Relaxed structures: Al0.125Ga0.875As/Al0.375Ga0.625As on GaAs(110)

Each layer is strained to the substrate's lattice, and an alloy is one quasirandom cell.

A superlattice of the two layers (Al16As64Ga48), relaxed in r2SCAN:
128
Lattice="7.9917 0 0 0 11.302 0 0 0 31.9973" pbc="T T T"
Al 7.99 -0.001 0.998
As 1.998 4.238 0.998
As 5.994 4.238 0.999
Ga 0 5.652 1.001
Ga 3.996 5.652 1.001
As 1.996 9.89 0.999
As 5.995 9.888 1
Ga 3.997 11.298 0.999
As 0 1.413 2.996
As 3.996 1.413 2.997
Ga 1.998 2.829 2.999
Ga 5.994 2.827 2.999
As 3.997 7.064 2.998
As 7.991 7.065 2.997
Ga 2 8.475 2.997
Ga 5.992 8.475 2.997
Ga 7.99 0 4.995
As 1.999 4.24 4.997
As 5.993 4.24 4.996
Ga 0 5.652 4.994
Ga 3.996 5.652 4.994
As 1.998 9.889 4.995
As 5.994 9.888 4.994
Ga 3.998 11.301 4.996
As 0.001 1.413 6.994
As 3.994 1.413 6.994
Al 1.997 2.827 6.992
Ga 5.993 2.825 6.992
As 0 7.064 6.993
As 3.996 7.062 6.992
Ga 2 8.475 6.994
Ga 5.992 8.475 6.994
Al 7.99 -0.001 8.991
As 1.998 4.238 8.99
As 5.994 4.238 8.992
Ga 0 5.652 8.993
Ga 3.996 5.652 8.993
As 1.996 9.89 8.992
As 5.995 9.888 8.993
Ga 3.997 11.298 8.992
As 0 1.413 10.988
As 3.996 1.413 10.99
Ga 1.998 2.829 10.991
Ga 5.994 2.827 10.992
As 3.997 7.064 10.991
As 7.991 7.065 10.99
Ga 2 8.475 10.989
Ga 5.992 8.475 10.99
Ga 7.99 0 12.987
As 1.999 4.24 12.989
As 5.993 4.24 12.988
Ga 0 5.652 12.986
Ga 3.996 5.652 12.986
As 1.998 9.889 12.988
As 5.994 9.888 12.987
Ga 3.998 11.301 12.988
As 0.001 1.413 14.987
As 3.994 1.413 14.986
Al 1.997 2.827 14.984
Ga 5.993 2.825 14.985
As 0 7.064 14.986
As 3.996 7.062 14.985
Ga 2 8.475 14.986
Ga 5.992 8.475 14.986
Al 7.988 -0.001 16.986
As 1.997 4.237 16.986
As 5.994 4.239 16.986
Al 3.995 5.65 16.986
Al 0.001 5.654 16.986
As 1.997 9.89 16.986
As 5.994 9.887 16.986
Ga 3.999 11.298 16.986
As 0.002 1.411 18.987
As 3.993 1.41 18.987
Al 1.998 2.828 18.989
Ga 5.992 2.821 18.989
As 3.997 7.062 18.986
As 7.991 7.064 18.987
Ga 2 8.479 18.989
Ga 5.992 8.479 18.989
Ga 7.989 -0.001 20.989
As 1.998 4.239 20.989
As 5.996 4.24 20.989
Al 0.002 5.657 20.989
Ga 3.997 5.654 20.989
As 1.999 9.891 20.989
As 5.994 9.888 20.989
Ga 3.999 11.3 20.989
As 0.002 1.411 22.991
As 3.993 1.41 22.991
Al 1.998 2.828 22.989
Ga 5.992 2.821 22.989
As 3.997 7.062 22.991
As 7.991 7.064 22.991
Ga 2 8.479 22.989
Ga 5.992 8.479 22.989
Al 7.988 -0.001 24.992
As 1.997 4.237 24.992
As 5.994 4.239 24.992
Al 3.995 5.65 24.992
Al 0.001 5.654 24.992
As 1.997 9.89 24.992
As 5.994 9.887 24.992
Ga 3.999 11.298 24.992
As 0.002 1.411 26.993
As 3.993 1.41 26.993
Al 1.998 2.828 26.995
Ga 5.992 2.821 26.995
As 3.997 7.062 26.993
As 7.991 7.064 26.993
Ga 2 8.479 26.995
Ga 5.992 8.479 26.995
Ga 7.989 -0.001 28.995
As 1.998 4.239 28.995
As 5.996 4.24 28.995
Al 0.002 5.657 28.995
Ga 3.997 5.654 28.995
As 1.999 9.891 28.995
As 5.994 9.888 28.995
Ga 3.999 11.3 28.995
As 0.002 1.411 30.997
As 3.993 1.41 30.997
Al 1.998 2.828 30.995
Ga 5.992 2.821 30.995
As 3.997 7.062 30.997
As 7.991 7.064 30.997
Ga 2 8.479 30.995
Ga 5.992 8.479 30.995
